Relaxed point defects in ScPO4 (I41/amd)

Each is one defect in a periodic cell, named by the atoms that it adds and removes. Nearby atoms may have rearranged, and its site needn't be the most stable one. Unless it was free, the lattice is the bulk crystal's, which may come from another functional.

O in place of one P atom (O65P15Sc16, charge -5), loosely relaxed in r2SCAN:
96
Lattice="6.5904 -6.5904 5.7934 6.5904 6.5904 5.7934 -6.5904 -6.5904 5.7934" pbc="T T T"
O -1.182 -1.696 2.704
O 1.229 -1.749 2.671
P 0.038 -1.696 3.619
Sc 3.169 1.642 3.646
O 3.338 -2.849 4.104
O 3.322 -0.487 4.089
O 0.009 -2.886 4.597
O 0.119 -0.55 4.622
Sc 0.004 -4.946 5.057
P 3.316 -1.658 5.065
O -4.413 -4.942 5.528
O -2.064 -4.948 5.538
O 2.082 -4.947 5.484
O 4.436 -4.961 5.553
O 4.512 1.64 5.582
O 2.12 1.641 5.656
O 2.131 -1.657 6.03
O 4.484 -1.636 6.045
P 3.24 -4.95 6.499
P -3.253 -4.947 6.517
Sc 6.607 -1.781 6.471
Sc 0.023 -1.6 6.494
P 3.327 1.641 6.55
Sc 6.609 5.064 6.472
O 6.642 -3.557 6.844
O 6.674 -6.341 6.85
O 0.024 -6.129 6.979
O 0.025 -3.763 6.979
O 6.589 0.455 6.994
O 6.586 2.831 6.992
O 3.174 -6.15 7.432
O 3.186 -3.747 7.427
O -3.227 -6.151 7.45
O -3.222 -3.744 7.453
O 3.359 0.449 7.525
O 3.36 2.838 7.521
P 6.594 1.643 7.948
Sc -3.3 -8.224 7.957
Sc 3.323 -8.218 7.964
P 0.016 -4.946 7.963
Sc 3.324 -1.676 7.962
O -1.188 -8.165 8.377
O 1.197 -8.19 8.376
O -1.188 -1.727 8.377
O 1.197 -1.701 8.376
O 5.407 -1.605 8.501
O 7.817 -1.569 8.462
O -1.175 -4.946 8.914
O 1.2 -4.945 8.928
O 5.412 1.643 8.938
O 7.784 1.645 8.923
O 5.214 -5.677 9.002
O 7.976 -4.94 9.04
O 5.216 -4.214 9.011
P 0.005 -8.201 9.353
Sc 3.39 -4.944 9.446
P 0.004 -1.69 9.353
P 6.628 -1.61 9.414
Sc 3.249 1.643 9.417
Sc 9.956 1.641 9.41
O 3.298 -9.442 9.891
O 3.201 -7.087 9.877
O 3.2 -2.804 9.873
O 9.919 -2.821 9.887
O 3.294 -0.45 9.896
O 9.919 -0.462 9.891
O -0.002 -9.405 10.247
O -0.006 -0.488 10.249
O 0.014 -7.012 10.314
O 0.013 -2.879 10.315
Sc 6.608 -4.948 10.358
O 6.707 -2.753 10.42
O 6.608 -0.416 10.388
P 3.291 -8.25 10.851
Sc -0.004 -4.948 10.857
P 3.29 -1.645 10.852
P 9.907 -1.648 10.859
Sc 0.019 -11.543 11.334
O 2.081 -4.944 11.373
O 4.463 -4.946 11.411
O 2.14 -8.255 11.847
O 4.5 -8.212 11.787
O 4.5 -1.682 11.787
O 8.722 -1.651 11.825
O 11.075 -1.656 11.839
O 2.141 -1.65 11.849
P 3.274 -4.947 12.333
Sc 6.614 -1.702 12.289
O 6.585 -6.168 12.827
O 6.586 -3.722 12.834
O 3.255 -6.142 13.304
O 3.259 -3.756 13.308
Sc 3.291 -8.263 13.747
P 6.594 -4.947 13.753
O 5.373 -4.95 14.682
O 7.821 -4.949 14.673

O in place of one P atom (O65P15Sc16, charge -4, atomic moments summing to 0.9 μB), loosely relaxed in r2SCAN:
96
Lattice="6.5904 -6.5904 5.7934 6.5904 6.5904 5.7934 -6.5904 -6.5904 5.7934" pbc="T T T"
O -1.189 -1.695 2.706
O 1.222 -1.725 2.66
P 0.035 -1.697 3.617
Sc 3.204 1.642 3.649
O 3.324 -2.846 4.093
O 3.317 -0.485 4.089
O 0.022 -2.884 4.595
O 0.098 -0.547 4.623
Sc -0.004 -4.948 5.053
P 3.312 -1.659 5.062
O -2.088 -4.948 5.53
O 2.067 -4.946 5.501
O 4.414 -4.949 5.536
O -4.439 -4.946 5.554
O 4.517 1.642 5.581
O 2.135 1.643 5.663
O 2.126 -1.661 6.03
O 4.48 -1.638 6.042
P -3.264 -4.948 6.526
P 3.232 -4.947 6.495
Sc 6.597 -1.763 6.479
Sc 0.019 -1.61 6.505
Sc 6.599 5.049 6.478
P 3.344 1.643 6.559
O 6.535 -6.325 6.879
O 6.526 -3.571 6.881
O 0.007 -6.131 6.981
O 0.006 -3.765 6.981
O 6.595 0.456 6.989
O 6.594 2.83 6.988
O 3.201 -6.14 7.449
O 3.202 -3.753 7.448
O -3.233 -6.15 7.463
O -3.231 -3.745 7.464
O 3.365 0.448 7.526
O 3.367 2.838 7.525
P 6.601 1.643 7.95
Sc -3.292 -8.228 7.954
Sc 3.317 -8.235 7.958
P 0.002 -4.948 7.959
Sc 3.317 -1.659 7.957
O -1.183 -8.191 8.392
O 1.2 -8.198 8.385
O -1.183 -1.703 8.391
O 1.201 -1.699 8.385
O 5.4 -1.608 8.499
O 7.811 -1.583 8.452
O -1.176 -4.949 8.924
O 1.194 -4.947 8.922
O 5.42 1.642 8.938
O 7.797 1.644 8.915
O 5.278 -5.628 8.971
O 5.281 -4.267 8.965
O 7.972 -4.948 9.076
P 0.011 -8.214 9.368
Sc 3.3 -4.945 9.409
P 0.011 -1.682 9.367
P 6.625 -1.608 9.41
Sc 3.246 1.643 9.42
Sc 9.955 1.643 9.39
O 3.288 -9.436 9.89
O 3.233 -7.075 9.875
O 3.236 -2.818 9.873
O 9.91 -2.82 9.883
O 3.288 -0.458 9.89
O 9.912 -0.458 9.885
O 0.016 -9.412 10.275
O 0.016 -7.019 10.325
O 0.015 -2.876 10.324
O 0.018 -0.483 10.272
O 6.685 -2.759 10.416
O 6.615 -0.421 10.388
Sc 6.738 -4.948 10.489
P 3.293 -8.247 10.852
Sc -0.006 -4.947 10.86
P 3.294 -1.648 10.852
P 9.902 -1.645 10.854
Sc -0.012 -11.54 11.321
O 2.096 -4.945 11.341
O 4.471 -4.944 11.327
O 2.135 -8.251 11.843
O 4.499 -8.224 11.792
O 4.501 -1.67 11.792
O 11.07 -1.663 11.835
O 2.136 -1.648 11.842
O 8.717 -1.645 11.823
P 3.302 -4.946 12.293
Sc 6.61 -1.695 12.299
O 6.592 -6.161 12.809
O 6.592 -3.735 12.809
O 3.292 -6.136 13.267
O 3.293 -3.757 13.268
Sc 3.298 -8.257 13.747
P 6.601 -4.947 13.751
O 5.387 -4.947 14.688
O 7.828 -4.947 14.668
